Relaxed crystal structures

Zr2As3Se (P4mm), relaxed in PBEsol:
{"group": "P4mm", "cell": {"a": 3.761, "c": 8.02}, "sites": [["Zr", "1a", 0, 0, 0], ["Zr", "1b", 0.5, 0.5, 0.4708], ["As", "1a", 0, 0, 0.3578], ["As", "2c", 0.5, 0, 0.7362], ["Se", "1b", 0.5, 0.5, 0.116]]}

Ag2AsSe3 (P-1), relaxed in r2SCAN:
{"group": "P-1", "cell": {"a": 7.186, "b": 6.828, "c": 7.421, "alpha": 91.78, "beta": 96.46, "gamma": 124.65}, "sites": [["Ag", "2i", 0.575, 0.2928, 0.4276], ["Ag", "2i", 0.2411, 0.7875, 0.1968], ["As", "2i", 0.9305, 1.134, 0.351], ["Se", "2i", 0.1528, 1.1097, 0.1306], ["Se", "2i", 0.8298, 0.3653, 0.1918], ["Se", "2i", 0.5774, 0.7389, 0.278]]}

Nd3As2Se (Immm), relaxed in r2SCAN:
{"group": "Immm", "cell": {"a": 4.252, "b": 6.011, "c": 12.78}, "sites": [["Nd", "2a", 0, 0, 0], ["Nd", "4i", 0, 0, 0.3276], ["As", "4j", 0.5, 0, 0.1655], ["Se", "2d", 0.5, 0, 0.5]]}

Nd5AsSe4 (Immm), relaxed in r2SCAN:
{"group": "Immm", "cell": {"a": 4.229, "b": 5.981, "c": 21.191}, "sites": [["Nd", "2a", 0, 0, 0], ["Nd", "4i", 0, 0, 0.2006], ["Nd", "4i", 0, 0, 0.403], ["As", "2d", 0.5, 0, 0.5], ["Se", "4j", 0.5, 0, 0.1006], ["Se", "4j", 0.5, 0, 0.3005]]}

Sc2AsSe (Imma), relaxed in r2SCAN:
{"group": "Imma", "cell": {"a": 7.72, "b": 10.95, "c": 7.736}, "sites": [["Sc", "4e", 0, 0.25, 0.0077], ["Sc", "4e", 0, 0.25, 0.4896], ["Sc", "8g", 0.25, 0.005, 0.25], ["As", "4a", 0, 0, 0], ["As", "4c", 0.25, 0.25, 0.25], ["Se", "4b", 0, 0, 0.5], ["Se", "4d", 0.25, 0.25, 0.75]]}
